Relaxed surfaces of MgSrZr2YN5 (P3m1)

Miller indices refer to the conventional cell with roughly a = 3.4 Å, c = 14.1 Å. A slab's termination, or an adsorbate's site, needn't be the most stable one. Unless it was free, the lattice is the bulk crystal's, which may come from another functional.

A (01-13) slab (5 Mg, 25 N, 5 Sr, 5 Y and 10 Zr atoms), relaxed in r2SCAN with the first 12 atoms held:
50
Lattice="3.3599 0 0 -1.68 16.6928 0 0 0 26.3628" pbc="T T F"
Mg 0 16.541 11.222
N 0 3.068 12.66
N 0 10.129 12.88
Zr 1.68 4.397 12.983
N 0 6.054 13.105
Sr 1.68 7.891 13.115
Zr 1.68 11.521 13.164
N 0 13.17 13.29
Y 1.68 14.977 13.32
N 0 16.612 13.455
Mg 0 1.37 13.702
N 1.68 4.59 15.141
N 0 0.122 7.909
Sr 1.68 4.798 7.875
N 0 7.16 8.126
Zr 1.68 1.309 8.2
N 0 3.046 8.237
Zr 1.68 8.422 8.38
Y 1.68 11.861 8.365
N 0 10.155 8.48
N 0 13.459 8.525
Mg 1.68 14.936 8.483
N 1.68 1.571 10.266
Zr 0 2.946 10.45
N 1.68 8.58 10.485
Sr 0 6.342 10.567
N 1.68 4.544 10.664
Zr 0 10.022 10.665
N 1.68 11.646 10.83
Y 0 13.495 10.792
N 1.68 15.078 11.06
Zr 0 5.885 15.383
N 1.68 11.613 15.416
Sr 0 9.534 15.533
N 1.68 7.584 15.629
Zr 0 12.977 15.634
N 1.68 14.673 15.824
Y 0 16.526 15.762
N 0 1.438 15.963
Mg 1.68 2.85 16.135
N 0 6.17 17.665
Zr 1.68 7.555 17.688
N 0 13.157 17.835
Zr 1.68 14.605 17.895
N 0 9.147 17.97
N 0 16.16 18.132
Y 0 1.315 18.29
N 1.68 2.951 18.309
Mg 0 4.289 18.343
Sr 1.68 11.007 18.321

A (11-20) slab (7 Mg, 35 N, 7 Sr, 7 Y and 14 Zr atoms), relaxed in r2SCAN with the first 30 atoms held:
70
Lattice="5.8196 0 0 0 14.2284 0 0 0 25.4798" pbc="T T F"
N 2.91 0.029 11.06
Zr 4.85 0.993 11.06
N 0.97 2.342 11.06
Sr 2.91 3.903 11.06
N 4.85 5.933 11.06
Zr 0.97 6.97 11.06
N 2.91 8.311 11.06
Y 4.85 9.835 11.06
N 0.97 11.158 11.06
Mg 2.91 12.265 11.06
N 0 0.029 12.74
Zr 1.94 0.993 12.74
N 3.88 2.342 12.74
Sr 0 3.903 12.74
N 1.94 5.933 12.74
Zr 3.88 6.97 12.74
N 0 8.311 12.74
Y 1.94 9.835 12.74
N 3.88 11.158 12.74
Mg 0 12.265 12.74
N 2.91 0.029 14.42
Zr 4.85 0.993 14.42
N 0.97 2.342 14.42
Sr 2.91 3.903 14.42
N 4.85 5.933 14.42
Zr 0.97 6.97 14.42
N 2.91 8.311 14.42
Y 4.85 9.835 14.42
N 0.97 11.158 14.42
Mg 2.91 12.265 14.42
Sr 2.791 3.587 7.233
N 3.094 0.02 7.723
Y 4.843 9.901 7.69
N 0.846 2.256 7.768
N 5.073 5.96 7.776
N 0.812 11.156 7.83
Mg 2.462 12.398 7.819
Zr 4.933 0.991 7.943
Zr 1.028 7.022 7.941
N 2.832 8.234 7.869
N 3.864 2.323 9.216
Sr 5.799 3.996 9.244
Zr 3.923 6.953 9.199
Zr 1.989 1.016 9.272
N 0.008 8.33 9.289
Y 1.943 9.82 9.298
N 3.867 11.134 9.277
N 1.915 5.87 9.36
Mg 5.727 12.226 9.382
N 0.021 14.219 9.416
N 1.915 5.87 16.12
Mg 5.727 12.226 16.098
N 0.021 14.219 16.064
Zr 1.989 1.016 16.208
Sr 5.799 3.996 16.236
N 0.008 8.33 16.191
Y 1.943 9.82 16.182
N 3.867 11.134 16.203
N 3.864 2.323 16.264
Zr 3.923 6.953 16.281
Zr 4.933 0.991 17.537
Zr 1.028 7.022 17.539
N 2.832 8.234 17.611
N 0.846 2.256 17.711
N 5.073 5.96 17.704
N 0.812 11.156 17.65
Mg 2.462 12.398 17.661
N 3.094 0.02 17.757
Y 4.843 9.901 17.79
Sr 2.791 3.587 18.247

A (01-13) slab (10 Mg, 50 N, 10 Sr, 10 Y and 20 Zr atoms), relaxed in r2SCAN with the first 40 atoms held:
100
Lattice="6.7199 0 0 -1.68 16.6928 0 0 0 27.801" pbc="T T F"
N 0 3.068 12.66
N 3.36 3.068 12.66
N 0 10.129 12.88
N 3.36 10.129 12.88
Zr 1.68 4.397 12.983
Zr 5.04 4.397 12.983
N 0 6.054 13.105
N 3.36 6.054 13.105
Sr 1.68 7.891 13.115
Sr 5.04 7.891 13.115
Zr 1.68 11.521 13.164
Zr 5.04 11.521 13.164
N 0 13.17 13.29
N 3.36 13.17 13.29
Y 1.68 14.977 13.32
Y 5.04 14.977 13.32
N 0 16.612 13.455
N 3.36 16.612 13.455
Mg 0 1.37 13.702
Mg 3.36 1.37 13.702
N 1.68 4.59 15.141
N 5.04 4.59 15.141
N 1.68 11.651 15.36
N 5.04 11.651 15.36
Zr 0 5.919 15.463
Zr 3.36 5.919 15.463
N 1.68 7.576 15.585
N 5.04 7.576 15.585
Sr 0 9.413 15.595
Sr 3.36 9.413 15.595
Zr 0 13.042 15.645
Zr 3.36 13.042 15.645
N 1.68 14.692 15.77
N 5.04 14.692 15.77
Y 0 16.498 15.8
Y 3.36 16.498 15.8
N 0 1.441 15.935
N 3.36 1.441 15.935
Mg 1.68 2.892 16.183
Mg 5.04 2.892 16.183
N 0 0.12 7.855
Sr 1.694 4.861 7.884
Sr 5.026 4.861 7.884
N 3.36 2.823 8.084
N 0 7.069 8.12
N 3.36 7.068 8.121
Zr 1.553 1.444 8.196
Zr 5.167 1.444 8.196
N 0 2.937 8.156
Zr 1.679 8.406 8.379
Zr 5.041 8.407 8.379
N 0 10.09 8.444
N 3.36 10.09 8.447
Y 1.679 11.822 8.362
Y 5.04 11.834 8.362
N 0 13.442 8.529
N 3.36 13.442 8.529
Mg 1.68 14.865 8.627
Mg 5.039 14.926 8.564
N 1.66 1.543 10.208
N 5.06 1.543 10.208
Zr 3.36 2.936 10.495
Zr 0 2.968 10.548
N 1.68 8.536 10.465
N 5.04 8.537 10.464
N 1.687 4.478 10.554
N 5.033 4.478 10.554
Sr 0 6.371 10.588
Sr 3.36 6.367 10.595
Zr -0.001 10.014 10.69
Zr 3.361 10.014 10.685
N 1.68 11.613 10.768
N 5.04 11.613 10.771
Y -0.005 13.447 10.813
Y 3.365 13.447 10.813
N 1.68 15.084 10.961
N 5.04 15.076 10.989
Mg -0.015 16.487 11.184
Mg 3.375 16.486 11.184
N 0 6.132 17.639
N 3.36 6.159 17.693
Zr 1.675 7.56 17.825
Zr 5.045 7.56 17.825
N 0 9.188 17.776
N 0 13.184 17.85
N 3.36 13.175 17.858
Zr 1.68 14.608 17.905
Zr 5.04 14.61 17.907
N 3.36 9.088 18.026
N -0.001 16.169 18.14
N 3.361 16.168 18.139
Y 0 1.307 18.283
Y 3.36 1.308 18.282
N 1.68 2.956 18.332
N 5.04 2.956 18.332
Mg 0 4.282 18.394
Mg 3.36 4.283 18.403
Sr 1.661 10.998 18.367
Sr 5.058 11.001 18.361
N 0.001 8.802 19.091

A (01-14) slab (5 Mg, 25 N, 5 Sr, 5 Y and 10 Zr atoms), relaxed in r2SCAN with the first 20 atoms held:
50
Lattice="3.3599 0 0 0 18.3825 0 0 0 26.2201" pbc="T T F"
N 1.68 15.392 11.364
Mg 0 16.863 11.414
Y 0 13.754 11.451
N 1.68 8.891 11.67
N 1.68 11.96 11.666
Zr 0 10.308 11.763
Sr 0 6.705 12.204
N 1.68 1.865 12.405
N 1.68 4.883 12.442
Zr 0 3.225 12.545
N 0 17.234 13.616
Mg 1.68 0.323 13.666
Y 1.68 15.596 13.703
N 0 10.733 13.922
N 0 13.802 13.918
Zr 1.68 12.151 14.016
Sr 1.68 8.548 14.457
N 0 3.708 14.657
N 0 6.726 14.694
Zr 1.68 5.068 14.797
Sr 0 2.67 7.509
N 1.68 1.136 7.944
N 1.68 16.613 8.122
Zr 0 17.785 8.234
Mg 1.68 14.872 9.058
Y 1.68 11.84 9.227
N 0 13.412 9.19
N 0 10.109 9.522
N 0 7.097 9.628
Zr 1.68 8.459 9.651
Sr 1.68 4.947 9.868
N 0 3.059 10.064
N 0 0.066 10.22
Zr 1.68 1.425 10.273
N 1.68 0.706 15.865
Mg 0 2.108 15.902
Y 0 17.451 15.931
N 1.68 12.488 16.171
N 1.68 15.628 16.166
Zr 0 13.906 16.31
Zr 0 6.99 16.826
N 1.68 5.597 16.934
N 1.68 8.54 16.882
Sr 0 10.527 16.957
Mg 1.68 3.808 17.894
N 0 2.54 18.014
Y 1.68 0.85 18.234
N 0 14.544 18.293
Zr 1.68 15.805 18.274
N 0 17.509 18.279

A (01-12) slab (8 Mg, 40 N, 8 Sr, 8 Y and 16 Zr atoms), relaxed in r2SCAN with the first 30 atoms held:
80
Lattice="6.7199 0 0 0 15.3725 0 0 0 26.1729" pbc="T T F"
N 0 9.895 11.418
N 3.36 9.895 11.418
Y 1.68 11.673 11.738
Y 5.04 11.673 11.738
N 1.68 1.129 11.859
N 5.04 1.129 11.859
N 0 13.265 12.135
N 3.36 13.265 12.135
Zr 0 2.388 12.392
Zr 3.36 2.388 12.392
Mg 1.68 14.657 12.614
Mg 5.04 14.657 12.614
N 1.68 4.004 12.78
N 5.04 4.004 12.78
Sr 0 5.815 13.086
Sr 3.36 5.815 13.086
N 1.68 8.062 13.216
N 5.04 8.062 13.216
Zr 0 9.389 13.721
Zr 3.36 9.389 13.721
N 1.68 10.997 14.111
N 5.04 10.997 14.111
Y 0 12.775 14.432
Y 3.36 12.775 14.432
N 0 2.23 14.553
N 3.36 2.23 14.553
N 1.68 14.367 14.828
N 5.04 14.367 14.828
Zr 1.68 3.49 15.085
Zr 5.04 3.49 15.085
Sr 0 4.112 7.364
N 1.607 5.98 7.996
N 5.113 5.98 7.996
Zr 3.36 7.08 8.457
Zr 0 7.215 8.517
N 1.684 8.822 8.887
N 5.036 8.822 8.887
Y 0 10.535 9.063
Y 3.36 10.508 9.053
N 3.36 0.065 9.24
N 0 0.049 9.378
N 1.682 12.045 9.505
N 5.038 12.045 9.505
N 0 2.94 9.655
Mg 3.36 13.508 9.72
Zr 1.7 1.182 9.765
Zr 5.02 1.182 9.765
Mg 0 13.498 9.772
N 3.36 2.804 10.231
Sr 1.73 4.616 10.218
Sr 4.99 4.616 10.218
N 0 6.942 10.617
N 3.36 6.902 10.559
Zr 1.684 8.29 11.004
Zr 5.036 8.29 11.004
Mg 0 0.346 15.233
Mg 3.36 0.352 15.239
N 3.36 5.095 15.558
N 0 5.169 15.634
N 0 9.234 15.894
N 3.36 9.22 15.929
Sr 1.68 7.117 16.03
Sr 5.04 7.117 16.03
Zr 1.674 10.601 16.197
Zr 5.046 10.601 16.197
N 0 12.071 16.692
N 3.36 12.075 16.693
Y 1.681 13.86 17.125
Y 5.039 13.86 17.125
N 1.636 3.265 17.258
N 5.083 3.265 17.258
N 0 0.053 17.424
N 3.36 0.063 17.428
Zr 3.36 4.564 17.569
Mg 1.67 1.348 17.674
Mg 5.05 1.348 17.674
Zr 0 4.726 17.659
N 1.788 5.959 18.24
N 4.932 5.959 18.24
Sr 3.36 7.154 19.472
